Relaxed surfaces of GaInV6 (Pm-3)

Miller indices refer to the conventional cell with roughly a = 4.9 Å. A slab's termination, or an adsorbate's site, needn't be the most stable one. Unless it was free, the lattice is the bulk crystal's, which may come from another functional.

A (100) slab (3 Ga, 3 In and 18 V atoms, net moment 0.2 μB), relaxed in r2SCAN with the first 8 atoms held:
24
Lattice="4.9316 0 0 -0.0417 4.9314 0 0 0 28.1251" pbc="T T F"
V 3.631 4.896 12.211
In 2.382 2.403 12.251
V 1.093 4.841 12.292
V 4.865 2.352 13.52
V 2.413 1.113 14.69
V 2.31 3.65 14.744
Ga 4.807 4.847 14.717
V 4.79 2.412 15.914
In 2.449 2.473 6.981
V 3.664 0.021 7.589
V 1.243 4.926 7.627
V 0.019 2.436 8.555
V 2.457 1.166 9.684
V 2.332 3.666 9.773
Ga 4.851 4.896 9.887
V 4.828 2.439 10.963
V 3.579 4.849 17.12
In 2.341 2.357 17.177
V 1.034 4.808 17.226
V 4.828 2.351 18.536
V 2.236 3.591 19.634
V 2.327 1.167 19.656
Ga 4.707 4.839 19.673
V 4.695 2.418 20.82

A (100) slab (6 Ga, 6 In and 36 V atoms, net moment 0.3 μB), relaxed in r2SCAN with the first 18 atoms held:
48
Lattice="6.9448 0 0 0 7.0038 0 0 0 29.3538" pbc="T T F"
V 1.623 1.703 12.211
V 5.095 5.205 12.211
Ga 6.826 0 13.408
V 4.219 0.93 13.435
V 5.962 2.572 13.381
Ga 3.354 3.502 13.408
V 0.747 4.432 13.435
V 2.489 6.074 13.381
V 1.613 1.799 14.605
V 5.085 5.3 14.605
V 5.974 0.869 15.833
V 2.501 4.371 15.833
In 3.324 0 15.874
V 4.148 2.633 15.914
In 6.797 3.502 15.874
V 0.675 6.135 15.914
V 1.564 1.703 17.143
V 5.036 5.205 17.143
V 1.688 1.631 7.336
Ga 6.869 6.937 8.437
V 6.064 2.552 8.526
Ga 3.424 3.456 8.465
V 0.855 4.356 8.538
V 2.523 6.088 8.543
V 4.263 0.94 8.57
V 5.134 5.278 9.546
V 1.625 1.765 9.62
V 6.041 0.85 10.91
V 2.57 4.359 10.892
V 4.223 2.624 10.998
In 6.853 3.513 10.962
V 0.729 6.135 11.003
In 3.393 6.993 10.966
Ga 3.283 3.49 18.242
V 2.417 6.092 18.344
Ga 6.752 6.997 18.25
V 5.921 2.564 18.358
V 4.145 0.923 18.454
V 0.695 4.408 18.451
V 1.533 1.773 19.529
V 5.012 5.269 19.617
V 2.439 4.434 20.515
V 5.794 0.787 20.57
V 4.112 2.64 20.601
V 0.496 6.004 20.585
In 3.09 0.067 21.131
In 6.836 3.323 21.16
V 4.906 5.117 21.949

A (111) slab (8 Ga, 8 In and 48 V atoms), relaxed in r2SCAN:
64
Lattice="7.0038 0 0 0 12.1309 0 0 0 25.8524" pbc="T T F"
Ga 6.985 12.117 7.666
V 5.097 2.039 8.105
V 6.221 9.423 8.141
V 2.679 0.463 8.209
V 6.321 6.768 8.18
V 1.578 8.214 8.211
V 2.574 3.527 8.319
In 6.926 4.086 8.397
In 3.579 10.048 8.498
V 5.135 0.05 9.435
V 0.992 1.635 9.36
V 0.899 10.489 9.423
V 4.359 4.444 9.45
V 1.598 6.123 9.482
V 4.529 7.608 9.491
Ga 3.516 2.017 10.255
Ga 6.995 8.108 10.31
V 1.749 3.996 10.723
V 6.097 2.569 10.794
V 6.133 5.598 10.772
V 2.585 8.563 10.756
V 5.279 10.068 10.842
V 2.682 11.652 10.797
In 0.018 0.035 11.464
In 3.486 6.038 11.537
V 4.373 0.415 12.235
V 1.698 2.081 12.244
V 0.865 6.481 12.224
V 5.153 8.138 12.243
V 0.95 9.673 12.216
V 4.461 3.555 12.263
Ga 0.013 4.045 12.92
Ga 3.488 10.108 12.932
V 6.132 1.607 13.617
V 2.552 4.479 13.636
V 5.353 6.014 13.609
V 2.637 7.672 13.628
V 6.044 10.598 13.589
V 1.803 12.072 13.608
In 0.015 8.115 14.315
In 3.484 1.986 14.387
V 5.226 4.084 15.009
V 0.82 2.5 15.055
V 0.917 5.59 15.096
V 4.373 8.554 15.079
V 1.753 10.156 15.128
V 4.409 11.584 15.058
Ga 3.511 6.044 15.542
Ga 6.989 0.004 15.597
V 5.37 1.972 16.417
V 2.602 3.664 16.429
V 5.977 6.545 16.361
V 1.904 8.029 16.37
V 6.147 9.709 16.402
V 2.509 0.387 16.491
In 6.926 4.105 17.354
In 3.58 10.066 17.454
V 0.928 10.625 17.533
V 0.822 1.559 17.642
V 1.924 5.938 17.641
V 4.284 4.729 17.711
V 4.184 7.385 17.673
V 5.409 12.114 17.746
Ga 3.52 2.036 18.185

A (211) slab (6 Ga, 6 In and 36 V atoms), relaxed in r2SCAN:
48
Lattice="7.0038 0 0 0 8.5658 0 0 0 25.595" pbc="T T F"
In 3.646 1.275 7.478
V 1.022 2.131 7.619
V 5.824 6.415 7.568
V 5.342 3.522 7.892
Ga 3.417 5.519 7.903
V 1.845 7.697 7.903
V 6.206 0.853 8.444
V 0.831 5.027 8.397
V 2.561 3.464 9.225
V 4.376 7.813 9.299
V 1.757 0.787 9.706
V 5.339 5 9.734
Ga 0.001 2.893 9.935
In 0.015 7.202 9.891
V 4.431 2.138 10.232
V 2.618 6.539 10.307
V 6.056 0.746 11.352
V 0.857 4.974 11.358
In 3.504 4.299 11.727
Ga 3.499 0.036 11.785
V 1.809 2.139 11.811
V 5.189 6.498 11.843
V 6.126 3.698 12.349
V 0.944 7.949 12.37
V 4.378 2.124 13.248
V 2.557 6.44 13.227
V 1.692 3.684 13.787
Ga 0.002 5.787 13.812
V 5.316 7.89 13.753
In 7 1.523 13.87
V 2.643 0.849 14.239
V 4.449 5.077 14.245
V 0.884 7.849 15.29
V 6.073 3.684 15.365
Ga 3.5 2.93 15.662
In 3.487 7.186 15.705
V 5.165 0.823 15.863
V 1.744 5.036 15.892
V 6.13 6.575 16.297
V 0.939 2.359 16.372
V 2.67 0.795 17.199
V 4.299 4.969 17.152
Ga 0.083 0.304 17.692
V 5.164 2.3 17.702
V 1.655 6.691 17.692
V 2.478 3.691 17.978
V 4.681 7.969 18.029
In 6.858 4.548 18.12

A (210) slab (10 Ga, 10 In and 60 V atoms), relaxed in r2SCAN:
80
Lattice="4.9316 0 0 0.0833 22.1291 0 0 0 25.5492" pbc="T T F"
Ga 4.946 21.958 7.526
In 2.462 3.211 8.042
In 2.492 14.268 7.968
V 4.907 4.512 8.202
V 4.933 15.548 8.211
V 2.429 0.43 8.297
V 2.443 11.486 8.386
V 2.483 17.142 8.424
V 2.432 6.095 8.456
V 1.261 19.829 8.543
V 3.745 19.837 8.462
V 1.244 8.765 8.552
V 3.62 8.754 8.564
V 4.93 2.116 8.909
V 4.957 13.264 8.964
Ga 4.902 6.659 9.613
Ga 4.949 17.716 9.592
V 4.884 11.152 10.043
V 4.913 0.049 10.133
V 2.434 1.658 10.533
V 1.176 4.362 10.453
V 3.733 4.412 10.537
V 2.444 12.734 10.529
V 1.21 15.416 10.464
V 3.756 15.476 10.53
V 2.497 18.255 10.538
V 2.449 7.219 10.553
In 2.548 21.032 10.618
In 2.447 9.99 10.679
V 4.927 8.829 11.158
V 0.078 19.856 11.168
Ga 4.921 2.22 11.651
Ga 4.939 13.276 11.659
V 4.879 6.732 12.34
V 4.926 17.788 12.335
V 2.473 2.797 12.661
V 2.499 13.864 12.686
V 1.223 22.093 12.745
V 3.706 0.078 12.762
In 2.424 5.56 12.775
V 1.143 11.043 12.788
V 3.709 11.157 12.805
In 2.466 16.625 12.775
V 2.376 8.324 12.889
V 2.433 19.387 12.864
V 4.901 4.389 13.211
V 4.938 15.462 13.215
Ga 4.859 8.901 13.9
Ga 4.926 19.974 13.891
V 4.853 2.293 14.393
V 4.855 13.394 14.382
In 2.401 1.131 14.87
In 2.384 12.218 14.932
V 2.401 3.902 14.997
V 1.116 6.709 15.013
V 2.415 9.463 15.018
V 2.435 14.995 15.012
V 1.177 17.774 15.02
V 2.489 20.516 15.02
V 3.673 6.759 15.098
V 3.723 17.834 15.086
V 4.867 11.072 15.417
V 4.98 22.097 15.507
Ga 4.88 4.462 15.939
Ga 4.915 15.535 15.958
V 4.851 9.005 16.642
V 4.909 19.986 16.586
V 1.229 2.366 16.988
V 3.604 2.356 16.998
V 3.671 13.422 17.006
V 2.417 5.026 17.095
V 1.187 13.414 17.088
V 2.449 16.108 17.127
V 2.497 21.764 17.164
V 4.873 6.61 17.348
V 2.419 10.691 17.253
V 4.933 17.703 17.339
In 2.386 7.91 17.509
In 2.443 18.982 17.582
Ga 4.918 11.293 18.024

A (201) slab (10 Ga, 10 In and 60 V atoms, net moment 0.1 μB), relaxed in r2SCAN:
80
Lattice="4.9316 0 0 -0.0833 22.1291 0 0 0 25.5492" pbc="T T F"
In 2.617 1.028 7.14
V 2.256 19.047 7.94
V 2.325 7.943 8.036
Ga 4.806 9.023 8.364
Ga 4.768 20.084 8.44
V 0.193 0.614 8.513
V 1.129 3.068 8.502
V 4.803 6.392 8.523
V 4.867 11.697 8.512
V 4.782 17.478 8.514
V 0.97 14.251 8.552
V 3.657 3.137 8.651
V 3.582 14.211 8.66
V 2.349 9.996 8.942
V 2.345 21.029 8.987
In 2.327 16.579 9.24
In 2.345 5.463 9.273
V 2.317 1.079 10.043
V 2.274 12.149 10.056
V 4.829 4.894 10.527
V 1.039 7.648 10.506
V 4.8 15.962 10.512
V 1.017 18.724 10.537
V 3.631 7.721 10.556
V 4.781 10.591 10.607
V 3.61 18.794 10.582
V 4.749 21.624 10.623
Ga 4.86 2.168 10.711
Ga 4.801 13.244 10.721
V 2.416 3.297 11.102
V 2.363 14.362 11.051
In 2.328 9.885 11.683
In 2.302 20.962 11.726
V 2.323 5.536 12.211
V 2.266 16.604 12.187
V 1.105 1.028 12.793
V 3.64 1.111 12.777
V 4.798 3.919 12.772
Ga 4.807 6.594 12.775
V 4.816 9.269 12.778
V 1.041 12.076 12.773
V 3.575 12.159 12.758
V 4.74 14.988 12.764
Ga 4.764 17.658 12.774
V 4.787 20.328 12.785
V 2.36 7.652 13.339
V 2.331 18.712 13.362
In 2.294 14.355 13.823
In 2.354 3.303 13.867
V 2.266 9.89 14.448
V 2.232 20.955 14.498
Ga 4.754 11.019 14.839
Ga 4.725 22.07 14.829
V 4.832 2.594 14.941
V 4.78 13.692 14.926
V 1.052 5.467 14.994
V 3.645 5.539 15.045
V 4.786 8.293 15.022
V 0.987 16.523 14.967
V 3.582 16.593 15.011
V 4.73 19.352 15.037
V 2.404 1.037 15.491
V 2.364 12.109 15.507
In 2.338 7.725 16.278
In 2.273 18.735 16.309
V 2.338 3.187 16.609
V 2.251 14.289 16.563
V 1.027 10.052 16.899
V 0.998 21.088 16.892
V 4.765 1.489 17.04
V 4.812 6.794 17.026
V 3.554 10.12 17.049
V 4.49 12.574 17.037
V 4.749 17.839 17.035
V 3.614 21.074 16.996
Ga 4.76 15.233 17.109
Ga 4.812 4.163 17.184
V 2.36 5.244 17.513
V 2.339 16.269 17.611
In 2.065 12.16 18.409

A (110) slab (6 Ga, 6 In and 36 V atoms), relaxed in r2SCAN:
48
Lattice="4.9316 0 0 0 14.0075 0 0 0 24.9952" pbc="T T F"
V 3.956 12.214 7.52
V 0.802 12.27 7.53
V 2.386 9.625 8.222
V 4.877 1.151 8.398
V 2.381 2.791 8.377
V 4.877 8.048 8.449
In 2.434 6.789 8.695
In 2.42 0.072 8.837
Ga 4.861 3.631 9.119
Ga 4.88 10.505 9.214
V 2.426 11.4 9.826
V 4.88 13.137 9.911
V 2.406 4.323 9.96
V 4.898 6.159 9.957
V 1.138 8.617 10.681
V 3.689 8.716 10.729
V 1.095 1.695 10.751
V 3.691 1.79 10.809
V 2.357 6.149 11.634
V 2.363 13.169 11.623
V 4.827 4.462 11.684
V 4.856 11.479 11.722
In 2.396 10.493 12.424
Ga 4.848 0 12.498
Ga 4.849 7.004 12.498
In 2.369 3.514 12.571
V 4.841 2.528 13.273
V 4.869 9.544 13.312
V 2.402 0.838 13.372
V 2.409 7.858 13.361
V 1.075 12.216 14.186
V 3.67 12.311 14.245
V 1.076 5.291 14.266
V 3.628 5.39 14.313
V 4.799 7.849 15.039
V 2.359 9.683 15.034
V 4.816 0.87 15.084
V 2.339 2.607 15.17
Ga 4.816 3.502 15.782
Ga 4.836 10.376 15.877
In 2.345 13.935 16.158
In 2.331 7.217 16.3
V 4.82 5.959 16.546
V 2.385 11.217 16.62
V 4.82 12.856 16.598
V 2.379 4.382 16.773
V 3.963 1.737 17.466
V 0.809 1.792 17.475
